Relaxed surfaces of Ni4Ga3ZnPb (P4/nmm)

Miller indices refer to the conventional cell with roughly a = 4.1 Å, c = 14.4 Å. A slab's termination, or an adsorbate's site, needn't be the most stable one. Unless it was free, the lattice is the bulk crystal's, which may come from another functional.

A (001) slab (6 Ga, 8 Ni, 2 Pb and 2 Zn atoms), relaxed in RPBE:
18
Lattice="4.2278 0 0 0 4.2278 0 0 0 27.0262" pbc="T T F"
Pb 3.171 3.171 7.132
Zn 1.057 1.057 7.923
Ni 3.171 1.057 9.297
Ni 1.057 3.171 9.297
Ga 3.171 3.171 10.581
Ga 1.057 1.057 10.681
Ni 3.171 1.057 12.103
Ni 1.057 3.171 12.103
Ga 1.057 1.057 13.535
Ga 3.171 3.171 13.492
Ni 3.171 1.057 14.924
Ni 1.057 3.171 14.924
Ga 3.171 3.171 16.345
Ga 1.057 1.057 16.446
Ni 3.171 1.057 17.729
Ni 1.057 3.171 17.729
Zn 3.171 3.171 19.103
Pb 1.057 1.057 19.894

A (001) slab with H added as an adsorbate (24 Ga, 1 H, 32 Ni, 8 Pb and 8 Zn atoms), relaxed in RPBE with the first 40 atoms held:
73
Lattice="8.4557 0 0 0 8.4557 0 0 0 27.0262" pbc="T T F"
Pb 3.171 3.171 5.882
Pb 7.399 3.171 5.882
Pb 3.171 7.399 5.882
Pb 7.399 7.399 5.882
Zn 1.057 1.057 6.673
Zn 5.285 1.057 6.673
Zn 1.057 5.285 6.673
Zn 5.285 5.285 6.673
Ni 3.171 1.057 8.047
Ni 7.399 1.057 8.047
Ni 1.057 3.171 8.047
Ni 5.285 3.171 8.047
Ni 3.171 5.285 8.047
Ni 7.399 5.285 8.047
Ni 1.057 7.399 8.047
Ni 5.285 7.399 8.047
Ga 3.171 3.171 9.331
Ga 7.399 3.171 9.331
Ga 3.171 7.399 9.331
Ga 7.399 7.399 9.331
Ga 1.057 1.057 9.431
Ga 5.285 1.057 9.431
Ga 1.057 5.285 9.431
Ga 5.285 5.285 9.431
Ni 3.171 1.057 10.853
Ni 7.399 1.057 10.853
Ni 1.057 3.171 10.853
Ni 5.285 3.171 10.853
Ni 3.171 5.285 10.853
Ni 7.399 5.285 10.853
Ni 1.057 7.399 10.853
Ni 5.285 7.399 10.853
Ga 3.171 3.171 12.242
Ga 7.399 3.171 12.242
Ga 3.171 7.399 12.242
Ga 7.399 7.399 12.242
Ga 1.057 1.057 12.285
Ga 5.285 1.057 12.285
Ga 1.057 5.285 12.285
Ga 5.285 5.285 12.285
Ni 3.172 1.07 13.676
Ni 7.4 1.067 13.653
Ni 1.071 3.172 13.677
Ni 5.271 3.17 13.676
Ni 3.169 5.271 13.677
Ni 7.398 5.275 13.654
Ni 1.066 7.399 13.654
Ni 5.274 7.398 13.653
Ga 3.171 3.171 15.148
Ga 7.399 3.171 15.091
Ga 3.17 7.398 15.091
Ga 7.398 7.399 15.064
Ga 1.067 1.067 15.184
Ga 5.279 1.063 15.184
Ga 1.064 5.278 15.186
Ga 5.275 5.274 15.184
Ni 7.402 1.061 16.426
Ni 7.396 5.282 16.427
Ni 1.059 7.401 16.427
Ni 5.281 7.395 16.426
Ni 3.176 1.087 16.492
Ni 1.086 3.171 16.494
Ni 5.255 3.166 16.492
Ni 3.171 5.256 16.494
Zn 7.398 3.17 17.813
Zn 3.171 7.399 17.813
Zn 7.397 7.401 17.803
Zn 3.169 3.173 18.063
Pb 1.035 1.034 18.603
Pb 5.305 1.036 18.605
Pb 1.032 5.31 18.6
Pb 5.308 5.307 18.603
H 3.187 3.154 19.672

A (001) slab with H added as an adsorbate (24 Ga, 1 H, 32 Ni, 8 Pb and 8 Zn atoms), relaxed in RPBE with the first 40 atoms held:
73
Lattice="8.4557 0 0 0 8.4557 0 0 0 27.0262" pbc="T T F"
Pb 3.171 3.171 5.882
Pb 7.399 3.171 5.882
Pb 3.171 7.399 5.882
Pb 7.399 7.399 5.882
Zn 1.057 1.057 6.673
Zn 5.285 1.057 6.673
Zn 1.057 5.285 6.673
Zn 5.285 5.285 6.673
Ni 3.171 1.057 8.047
Ni 7.399 1.057 8.047
Ni 1.057 3.171 8.047
Ni 5.285 3.171 8.047
Ni 3.171 5.285 8.047
Ni 7.399 5.285 8.047
Ni 1.057 7.399 8.047
Ni 5.285 7.399 8.047
Ga 3.171 3.171 9.331
Ga 7.399 3.171 9.331
Ga 3.171 7.399 9.331
Ga 7.399 7.399 9.331
Ga 1.057 1.057 9.431
Ga 5.285 1.057 9.431
Ga 1.057 5.285 9.431
Ga 5.285 5.285 9.431
Ni 3.171 1.057 10.853
Ni 7.399 1.057 10.853
Ni 1.057 3.171 10.853
Ni 5.285 3.171 10.853
Ni 3.171 5.285 10.853
Ni 7.399 5.285 10.853
Ni 1.057 7.399 10.853
Ni 5.285 7.399 10.853
Ga 3.171 3.171 12.242
Ga 7.399 3.171 12.242
Ga 3.171 7.399 12.242
Ga 7.399 7.399 12.242
Ga 1.057 1.057 12.285
Ga 5.285 1.057 12.285
Ga 1.057 5.285 12.285
Ga 5.285 5.285 12.285
Ni 3.155 1.065 13.668
Ni 7.403 1.065 13.664
Ni 1.052 3.171 13.698
Ni 5.278 3.171 13.669
Ni 3.155 5.277 13.668
Ni 7.403 5.277 13.664
Ni 1.072 7.399 13.675
Ni 5.295 7.399 13.657
Ga 3.145 3.171 15.101
Ga 7.412 3.171 15.096
Ga 3.182 7.399 15.08
Ga 7.423 7.399 15.071
Ga 1.051 1.077 15.212
Ga 5.268 1.056 15.17
Ga 1.051 5.265 15.212
Ga 5.268 5.286 15.17
Ni 7.359 1.046 16.45
Ni 5.284 3.171 16.432
Ni 7.359 5.296 16.45
Ni 1.087 7.399 16.448
Ni 5.314 7.399 16.426
Ni 3.174 1.068 16.484
Ni 3.174 5.274 16.484
Ni 1.05 3.171 16.621
Zn 7.305 3.171 17.836
Zn 3.249 7.399 17.81
Zn 7.391 7.399 17.818
Zn 3.236 3.171 17.86
H 0.707 3.171 18.166
Pb 5.302 1.036 18.645
Pb 5.302 5.306 18.645
Pb 1.098 0.863 18.674
Pb 1.098 5.478 18.674
